Relaxed structures from a DFT study of SiMe3Cl adsorbed on bare NiSi(010), in the setting Pnma, whose b is the shortest axis

They can include metastable forms and reference structures, such as a clean host or a free molecule. Learned potentials proposed many of the starting structures, and made any amorphous part.

A slab (C3ClH9Ni40Si41), relaxed in rev-vdW-DF2 with the first 32 atoms held:
94
Lattice="10.2708 0 0 0 11.1947 0 0 0 28.252" pbc="T T F"
Si 4.219 0.472 5.045
Si 9.354 0.472 5.045
Si 1.651 2.326 5.045
Si 6.787 2.326 5.045
Ni 5.093 3.853 5.045
Ni 10.229 3.853 5.045
Ni 2.526 4.543 5.045
Ni 7.661 4.543 5.045
Si 4.219 6.07 5.045
Si 9.354 6.07 5.045
Si 1.651 7.924 5.045
Si 6.787 7.924 5.045
Ni 5.093 9.451 5.045
Ni 10.229 9.451 5.045
Ni 2.526 10.139 5.045
Ni 7.661 10.139 5.045
Ni 2.609 1.055 6.734
Ni 7.745 1.055 6.734
Ni 0.041 1.744 6.734
Ni 5.177 1.744 6.734
Si 3.484 3.271 6.734
Si 8.62 3.271 6.734
Si 0.916 5.125 6.734
Si 6.052 5.125 6.734
Ni 2.609 6.652 6.734
Ni 7.745 6.652 6.734
Ni 0.041 7.341 6.734
Ni 5.177 7.341 6.734
Si 3.484 8.869 6.734
Si 8.62 8.869 6.734
Si 0.916 10.723 6.734
Si 6.052 10.723 6.734
Si 4.206 5.902 8.272
Si 9.338 5.907 8.273
Si 1.635 8.092 8.264
Si 6.774 8.091 8.267
Ni 5.069 3.758 8.44
Ni 7.625 4.429 8.438
Ni 5.061 9.555 8.426
Ni 10.193 9.559 8.425
Ni 2.507 10.236 8.435
Ni 7.64 10.238 8.44
Si 4.205 0.578 8.499
Si 9.333 0.586 8.51
Si 1.608 2.23 8.477
Si 6.752 2.22 8.49
Ni 10.196 3.759 8.466
Ni 2.488 4.428 8.451
Ni 2.605 6.686 9.703
Ni 7.739 6.688 9.709
Ni 0.033 7.328 9.72
Ni 5.172 7.317 9.72
Si 0.9 5.215 9.984
Si 6.048 5.192 9.987
Si 3.464 8.794 9.985
Si 8.596 8.801 9.994
Si 0.96 10.646 10.249
Ni 2.567 1.093 10.251
Ni 7.706 1.087 10.295
Ni 5.147 1.69 10.347
Si 3.507 3.312 10.281
Si 8.589 3.306 10.294
Si 6.105 10.636 10.255
Ni 0.007 1.693 10.367
Ni 2.492 4.976 11.58
Ni 7.625 4.988 11.604
Ni 5.057 9.017 11.61
Ni 10.196 9.024 11.616
Si 4.16 0.031 11.687
Si 9.303 0.026 11.721
Ni 5.035 4.206 11.671
Ni 10.161 4.191 11.654
Si 4.316 6.439 11.693
Si 9.46 6.431 11.693
Si 1.747 7.532 11.698
Si 6.883 7.524 11.706
Ni 2.46 9.767 11.699
Ni 7.597 9.764 11.717
Si 1.611 2.716 11.81
Si 6.736 2.68 11.872
Cl 2.107 2.023 13.756
H 7.063 10.924 14.144
Si 6.991 2.243 14.199
H 9.457 1.789 14.299
H 5.401 0.311 14.418
H 9.126 3.534 14.401
C 6.46 0.495 14.66
C 8.773 2.541 14.721
H 4.802 3.358 14.711
H 6.152 4.52 14.819
C 5.846 3.485 15.037
H 6.587 0.348 15.746
H 8.855 2.489 15.82
H 5.876 3.343 16.131

A slab (C3ClH9Ni40Si41), relaxed in vdW-DF2 with the first 32 atoms held:
94
Lattice="10.5823 0 0 0 11.5342 0 0 0 29.1088" pbc="T T F"
Si 4.347 0.486 5.198
Si 9.638 0.486 5.198
Si 1.701 2.396 5.198
Si 6.992 2.396 5.198
Ni 5.248 3.97 5.198
Ni 10.54 3.97 5.198
Ni 2.602 4.68 5.198
Ni 7.894 4.68 5.198
Si 4.347 6.254 5.198
Si 9.638 6.254 5.198
Si 1.701 8.164 5.198
Si 6.992 8.164 5.198
Ni 5.248 9.738 5.198
Ni 10.54 9.738 5.198
Ni 2.602 10.447 5.198
Ni 7.894 10.447 5.198
Ni 2.688 1.087 6.938
Ni 7.98 1.087 6.938
Ni 0.043 1.796 6.938
Ni 5.334 1.796 6.938
Si 3.59 3.37 6.938
Si 8.881 3.37 6.938
Si 0.944 5.28 6.938
Si 6.236 5.28 6.938
Ni 2.688 6.854 6.938
Ni 7.98 6.854 6.938
Ni 0.043 7.564 6.938
Ni 5.334 7.564 6.938
Si 3.59 9.138 6.938
Si 8.881 9.138 6.938
Si 0.944 11.048 6.938
Si 6.236 11.048 6.938
Si 4.309 6.204 8.619
Si 9.6 6.21 8.623
Si 1.667 8.22 8.611
Si 6.962 8.221 8.61
Si 4.327 0.495 8.681
Si 9.61 0.498 8.686
Si 1.659 2.39 8.657
Si 6.958 2.385 8.663
Ni 5.254 3.974 8.651
Ni 10.543 3.978 8.671
Ni 2.6 4.621 8.696
Ni 7.895 4.622 8.683
Ni 5.25 9.786 8.66
Ni 10.541 9.789 8.66
Ni 2.61 10.446 8.655
Ni 7.899 10.447 8.659
Si 0.931 5.378 10.333
Si 6.234 5.359 10.327
Ni 2.655 6.915 10.295
Ni 7.946 6.916 10.294
Ni 0.006 7.54 10.303
Ni 5.3 7.529 10.293
Si 3.595 9.081 10.347
Ni 2.657 1.133 10.419
Ni 7.948 1.125 10.447
Si 3.631 3.289 10.423
Si 8.872 3.277 10.435
Si 8.887 9.09 10.356
Si 0.981 11.071 10.416
Si 6.276 11.067 10.417
Ni 0.029 1.729 10.499
Ni 5.338 1.735 10.487
Ni 2.577 4.73 11.791
Ni 7.851 4.719 11.812
Ni 5.217 4.08 11.874
Ni 10.485 4.077 11.857
Ni 5.227 9.682 11.892
Ni 10.521 9.693 11.903
Ni 2.583 10.347 11.917
Ni 7.866 10.344 11.934
Si 4.323 0.278 12.01
Si 9.603 0.274 12.039
Si 4.316 6.22 12.039
Si 9.594 6.212 12.04
Si 1.657 2.603 12.101
Si 1.698 8.209 12.057
Si 6.987 8.199 12.053
Si 6.952 2.551 12.206
Cl 1.965 1.875 14.117
Si 7.104 2.124 14.589
H 7.489 11.16 14.664
H 9.616 2.02 14.84
H 5.77 11.532 14.85
H 9.046 3.689 14.932
H 4.766 2.971 15.026
C 6.778 0.326 15.113
H 5.941 4.29 15.139
C 8.814 2.66 15.216
C 5.771 3.235 15.367
H 6.881 0.256 16.202
H 8.828 2.6 16.311
H 5.794 3.118 16.457
